Relaxed surfaces of ScO (Pmmn)

Miller indices refer to the conventional cell with roughly a = 3.5 Å, b = 10.3 Å, c = 4.9 Å. A slab's termination, or an adsorbate's site, needn't be the most stable one. Unless it was free, the lattice is the bulk crystal's, which may come from another functional.

A (101) slab (24 O and 24 Sc atoms), relaxed in r2SCAN:
48
Lattice="5.999 0 0 0 10.2072 0 0 0 24.7159" pbc="T T F"
O 4.621 6.155 7.563
O 4.621 9.156 7.563
O 1.755 7.655 7.711
Sc 5.405 0.711 8.133
Sc 5.405 4.392 8.133
Sc 5.79 7.655 8.138
Sc 2.702 5.961 8.221
Sc 2.702 9.35 8.221
Sc 2.26 2.552 8.285
O 0.224 2.552 8.554
O 3.521 1.07 8.76
O 3.521 4.034 8.76
O 2.566 6.18 10.271
O 5.724 7.655 10.27
O 2.566 9.131 10.271
Sc 0.363 2.552 10.729
Sc 3.374 0.851 10.871
Sc 3.374 4.253 10.871
Sc 0.618 5.851 10.981
Sc 0.618 9.46 10.981
Sc 3.799 7.655 11.082
O 4.407 2.552 11.597
O 1.454 1.086 11.705
O 1.454 4.018 11.705
O 0.587 6.189 13.011
O 0.587 9.121 13.011
O 3.632 7.655 13.119
Sc 4.24 2.552 13.634
Sc 1.423 0.747 13.735
Sc 1.423 4.356 13.735
Sc 4.666 5.954 13.845
Sc 4.666 9.357 13.845
Sc 1.677 7.655 13.987
O 5.473 1.076 14.444
O 2.315 2.552 14.446
O 5.473 4.027 14.444
O 4.518 6.174 15.956
O 4.518 9.137 15.956
O 1.816 7.655 16.162
Sc 5.779 7.655 16.431
Sc 5.337 0.857 16.495
Sc 5.337 4.246 16.495
Sc 2.249 2.552 16.578
Sc 2.634 5.815 16.583
Sc 2.634 9.496 16.583
O 0.285 2.552 17.005
O 3.418 1.051 17.153
O 3.418 4.052 17.153

A (031) slab (24 O and 24 Sc atoms), relaxed in r2SCAN:
48
Lattice="3.4459 0 0 0 17.9224 0 0 0 25.156" pbc="T T F"
O 0.861 1.495 7.53
O 2.584 4.31 7.791
O 0.861 7.186 7.851
Sc 2.584 2.281 8.27
Sc 0.861 5.198 8.274
Sc 2.584 8.244 8.25
Sc 0.861 17.562 8.276
Sc 0.861 11.328 8.564
O 2.584 12.531 8.727
Sc 2.584 14.593 8.78
O 2.584 0.198 9.248
O 0.861 15.578 9.208
O 0.861 5.453 10.297
O 2.584 8.151 10.312
O 0.861 11.251 10.589
Sc 0.861 9.12 10.94
Sc 2.584 12.396 11.021
Sc 0.861 3.54 11.245
Sc 2.584 6.236 11.246
Sc 2.584 0.728 11.263
Sc 0.861 15.442 11.331
O 2.584 16.599 11.719
O 0.861 1.576 12.049
O 2.584 4.302 12.162
O 0.861 9.584 12.994
O 2.584 12.31 13.107
O 0.861 15.209 13.437
Sc 2.584 16.367 13.825
Sc 0.861 7.65 13.91
Sc 2.584 10.346 13.911
Sc 0.861 13.158 13.893
Sc 0.861 1.49 14.135
Sc 2.584 4.766 14.216
O 2.584 2.635 14.567
O 0.861 5.735 14.844
O 2.584 8.433 14.859
O 0.861 13.688 15.908
O 2.584 16.231 15.948
O 0.861 1.355 16.429
Sc 0.861 17.216 16.376
Sc 2.584 2.558 16.592
Sc 0.861 5.642 16.906
Sc 2.584 8.688 16.882
Sc 0.861 11.605 16.886
Sc 2.584 14.246 16.88
O 2.584 6.7 17.304
O 0.861 9.576 17.365
O 2.584 12.391 17.626

A (021) slab (18 O and 18 Sc atoms), relaxed in r2SCAN:
36
Lattice="3.4459 0 0 0 14.1648 0 0 0 24.6192" pbc="T T F"
Sc 0.861 12.615 7.414
O 2.584 13.282 8.015
O 0.861 6.132 8.055
Sc 2.584 1.187 8.268
Sc 0.861 4.181 8.468
O 2.584 8.831 8.815
Sc 2.584 6.763 8.924
O 0.861 2.098 8.974
Sc 0.861 9.588 9.437
O 0.861 11.67 9.352
O 2.584 4.56 9.509
Sc 2.584 12.697 10.102
Sc 0.861 1.491 10.99
O 0.861 9.546 11.503
O 2.584 2.558 11.61
Sc 2.584 4.654 11.589
Sc 0.861 7.458 12.039
O 2.584 12.183 12.129
O 0.861 5.386 12.491
Sc 2.584 10.111 12.58
O 0.861 0.846 13.009
Sc 0.861 12.916 13.03
O 2.584 8.023 13.116
Sc 2.584 1.914 13.629
Sc 0.861 4.873 14.517
O 0.861 13.01 15.111
Sc 2.584 7.981 15.182
O 2.584 5.899 15.267
O 2.584 1.307 15.646
Sc 0.861 10.807 15.695
O 0.861 8.739 15.804
Sc 2.584 13.389 16.152
Sc 0.861 2.218 16.351
O 0.861 4.287 16.604
O 2.584 11.438 16.564
Sc 2.584 4.955 17.206

A (010) slab (12 O and 12 Sc atoms), relaxed in r2SCAN with the first 12 atoms held:
24
Lattice="3.4459 0 0 0 4.9106 0 0 0 33.8636" pbc="T T F"
O 0.861 0.225 12.554
Sc 2.584 4.009 12.554
O 2.584 2.504 14.005
Sc 0.861 1.341 14.359
Sc 2.584 3.57 15.852
O 0.861 2.406 16.206
Sc 0.861 0.901 17.657
O 2.584 4.686 17.657
O 0.861 2.406 19.108
Sc 2.584 3.57 19.462
Sc 0.861 1.341 20.956
O 2.584 2.504 21.31
O 2.584 4.774 7.479
Sc 0.861 0.798 7.681
O 0.861 2.432 8.855
Sc 2.584 3.599 9.224
Sc 0.861 1.345 10.763
O 2.584 2.528 11.086
O 0.861 0.217 22.745
Sc 2.584 4.005 22.761
O 2.584 2.403 24.182
Sc 0.861 1.28 24.617
Sc 2.584 3.422 25.965
O 0.861 2.495 26.307
